Relaxed surfaces of TlCoFe2Te3 (P21/m)

Miller indices refer to the conventional cell with roughly a = 9.3 Å, b = 4.2 Å, c = 9.3 Å, beta = 120.0°. A slab's termination, or an adsorbate's site, needn't be the most stable one. Unless it was free, the lattice is the bulk crystal's, which may come from another functional.

A (31-1) slab (10 Co, 20 Fe, 30 Te and 10 Tl atoms, net moment 76.2 μB), relaxed in r2SCAN:
70
Lattice="10.368 0 0 -0.8543 12.7111 0 0 0 30.5076" pbc="T T F"
Te 1.297 1.56 7.33
Te -0.13 4.181 9.042
Co 9.829 1.609 9.115
Te 7.801 0.137 9.545
Fe 1.485 0.328 9.606
Fe 1.959 2.736 9.619
Tl 6.763 3.304 9.659
Te 3.526 4.861 9.684
Te 3.974 1.113 10.14
Tl 3.823 10.261 10.683
Fe 9.888 0.118 11.049
Fe 0.152 2.663 11.231
Co 1.502 4.757 11.253
Te 0.529 11.004 11.256
Te 1.909 7.357 11.426
Co 1.82 1.066 11.858
Fe 3.251 3.127 11.875
Te 5.579 7.646 12.213
Fe 3.771 5.616 12.299
Te 9.678 4.865 12.616
Tl 9.031 8.271 12.615
Te 5.827 3.878 12.821
Tl 6.427 0.441 12.902
Te 9.789 1.235 13.373
Fe 1.362 3.21 13.397
Fe 1.731 5.684 13.619
Co 3.352 7.684 13.739
Te 3.597 10.402 13.974
Te 3.237 1.371 14.083
Co 3.547 4.084 14.273
Fe 5.207 6.06 14.391
Te 7.329 10.592 14.601
Fe 5.486 8.574 14.788
Tl 0.471 11.307 14.789
Te 1.035 7.872 15.099
Te 7.638 6.86 15.409
Tl 8.202 3.424 15.718
Fe 3.187 6.157 15.719
Te 1.344 4.14 15.906
Fe 3.466 8.672 16.117
Co 5.126 10.647 16.235
Te 6.29 0.649 16.424
Te 5.077 4.329 16.534
Co 5.321 7.048 16.769
Fe 6.942 9.047 16.888
Te 10.106 0.785 17.135
Fe 7.312 11.522 17.11
Tl 3.101 1.58 17.606
Te 2.846 10.853 17.686
Tl -0.357 6.46 17.892
Te 9.363 9.867 17.891
Fe 4.902 9.115 18.208
Te 3.094 7.086 18.294
Co 7.707 0.955 18.65
Fe 5.422 11.604 18.633
Te 6.764 7.375 19.082
Te 8.144 3.727 19.251
Co 7.171 9.975 19.255
Fe 8.521 12.069 19.276
Fe 10.007 1.903 19.459
Tl 4.85 4.47 19.824
Te 5.554 0.908 20.367
Te 5.147 9.87 20.823
Tl 1.91 11.428 20.848
Fe 8.043 1.692 20.901
Fe 6.714 11.995 20.888
Te 1.726 1.883 20.963
Co 10.066 0.411 21.392
Te 8.803 10.55 21.466
Te 8.23 0.461 23.178

A (201) slab (8 Co, 16 Fe, 24 Te and 8 Tl atoms, net moment 56.9 μB), relaxed in r2SCAN with the first 34 atoms held:
56
Lattice="4.2408 0 0 0 25.0399 0 0 0 30.0854" pbc="T T F"
Te 1.06 13.541 11.707
Te 3.181 22.237 11.755
Co 3.181 24.928 11.858
Co 1.06 16.218 12
Te 1.06 18.909 12.103
Te 3.181 2.565 12.151
Tl 3.181 10.746 12.449
Fe 3.181 14.951 12.673
Fe 3.181 17.364 12.857
Te 3.181 7.393 13.428
Te 1.06 24.819 13.544
Fe 1.06 14.848 14.114
Fe 1.06 17.261 14.298
Tl 1.06 21.466 14.523
Te 1.06 4.607 14.821
Te 3.181 13.303 14.869
Co 3.181 15.994 14.971
Co 1.06 7.284 15.114
Te 1.06 9.975 15.217
Te 3.181 18.671 15.265
Tl 3.181 1.812 15.562
Fe 3.181 6.017 15.787
Fe 3.181 8.431 15.971
Te 3.181 23.499 16.541
Te 1.06 15.885 16.658
Fe 1.06 5.914 17.228
Fe 1.06 8.328 17.412
Tl 1.06 12.532 17.637
Te 1.06 20.713 17.934
Te 3.181 4.369 17.983
Co 3.181 7.06 18.085
Co 1.06 23.39 18.228
Te 1.06 1.041 18.331
Te 3.181 9.737 18.379
Te 3.181 0.356 7.319
Te 1.06 22.59 8.448
Co 1.06 0.116 8.897
Te 1.06 2.696 8.918
Tl 3.181 19.828 9.582
Fe 3.181 23.898 9.559
Fe 3.181 1.28 9.777
Te 3.181 16.325 10.366
Fe 1.06 23.765 10.99
Fe 1.06 1.157 11.191
Tl 1.06 5.235 11.669
Tl 3.181 18.043 18.416
Fe 3.181 22.122 18.894
Fe 3.181 24.553 19.095
Te 1.06 6.953 19.72
Fe 1.06 21.998 20.309
Tl 1.06 3.45 20.504
Fe 1.06 24.42 20.527
Te 3.181 20.582 21.168
Co 3.181 23.162 21.188
Te 3.181 0.689 21.637
Te 1.06 22.922 22.767

A (110) slab (6 Co, 12 Fe, 18 Te and 6 Tl atoms, net moment 47.4 μB), relaxed in r2SCAN with the first 18 atoms held:
42
Lattice="9.461 0 0 4.7229 9.2683 0 0 0 26.1369" pbc="T T F"
Co 5.318 7.569 10.865
Te 1.836 2.729 10.971
Te 12.348 6.539 11.395
Co 8.866 1.7 11.501
Te 6.359 0.826 11.95
Fe 1.395 0.326 12.208
Te 8.208 4.054 12.674
Fe 13.36 8.733 12.651
Tl 4.72 3.895 12.756
Tl 9.464 7.314 13.381
Fe 10.285 2.476 13.486
Te 5.976 7.155 13.463
Fe 8.066 1.615 13.929
Te 3.102 1.114 14.187
Co 0.595 0.241 14.636
Te 11.297 4.67 14.742
Te 12.348 8.479 15.166
Co 8.866 3.64 15.272
Te 1.769 0.261 6.845
Co 13.687 9.048 7.834
Te 11.331 8.002 7.861
Tl 4.522 1.511 8.606
Fe 6.268 7.662 8.572
Te 8.137 2.022 8.908
Fe 3.903 6.884 9.003
Te 5.824 5.182 9.196
Fe 0.816 0.505 9.723
Tl 9.397 5.296 9.654
Fe 12.692 8.947 10.14
Te 7.92 8.415 10.46
Te 6.264 2.794 15.677
Fe 1.492 2.262 15.996
Fe 8.645 1.436 16.414
Tl 4.787 5.913 16.483
Te 8.36 6.027 16.941
Fe 10.281 4.325 17.134
Te 6.047 9.186 17.229
Tl 4.939 0.43 17.531
Fe 7.916 3.547 17.564
Co 9.958 2.161 18.302
Te 2.852 3.207 18.276
Te 7.692 1.679 19.292

A (301) slab (10 Co, 20 Fe, 30 Te and 10 Tl atoms, net moment 71.2 μB), relaxed in r2SCAN with the first 40 atoms held:
70
Lattice="4.2408 0 0 0 34.1162 0 0 0 29.8188" pbc="T T F"
Fe 3.181 23.859 11.709
Te 3.181 16.264 11.771
Co 3.181 33.869 11.808
Tl 1.06 5.243 11.861
Fe 3.181 26.246 12.113
Te 3.181 2.392 12.344
Te 1.06 13.363 12.904
Fe 1.06 23.625 13.135
Tl 3.181 10.512 13.387
Co 1.06 16.002 13.44
Fe 1.06 26.012 13.539
Te 1.06 33.606 13.477
Te 3.181 22.018 13.745
Te 1.06 18.672 13.788
Fe 3.181 14.678 13.995
Te 3.181 7.084 14.056
Co 3.181 24.688 14.093
Tl 1.06 30.178 14.146
Fe 3.181 17.065 14.398
Te 3.181 27.327 14.63
Te 1.06 4.182 15.189
Fe 1.06 14.444 15.42
Tl 3.181 1.331 15.673
Co 1.06 6.821 15.726
Fe 1.06 16.831 15.824
Te 1.06 24.425 15.763
Te 3.181 12.837 16.031
Te 1.06 9.491 16.073
Fe 3.181 5.497 16.28
Te 3.181 32.019 16.342
Co 3.181 15.507 16.379
Tl 1.06 20.998 16.432
Fe 3.181 7.884 16.684
Te 3.181 18.146 16.915
Te 1.06 29.118 17.475
Fe 1.06 5.263 17.706
Te 1.06 15.245 18.048
Tl 3.181 26.266 17.958
Co 1.06 31.756 18.011
Fe 1.06 7.65 18.109
Te 3.181 0.599 7.339
Te 1.06 31.834 8.206
Co 1.06 0.233 8.896
Tl 3.181 29.047 9.01
Te 1.06 2.818 9.139
Fe 3.181 33.034 9.448
Te 3.181 25.468 9.551
Fe 3.181 1.317 9.862
Te 1.06 22.619 10.53
Fe 1.06 32.767 10.858
Co 1.06 25.203 11.165
Fe 1.06 1.069 11.262
Tl 3.181 19.823 11.331
Te 1.06 27.866 11.447
Te 3.181 31.129 11.463
Te 1.06 0.38 18.356
Te 3.181 3.643 18.372
Tl 1.06 11.686 18.487
Fe 3.181 30.44 18.556
Co 3.181 6.306 18.654
Fe 3.181 32.859 18.96
Te 3.181 8.89 19.289
Fe 1.06 30.192 19.957
Te 1.06 6.041 20.268
Fe 1.06 32.592 20.371
Te 3.181 28.692 20.679
Tl 1.06 2.462 20.809
Co 3.181 31.277 20.922
Te 3.181 33.791 21.613
Te 1.06 30.91 22.48
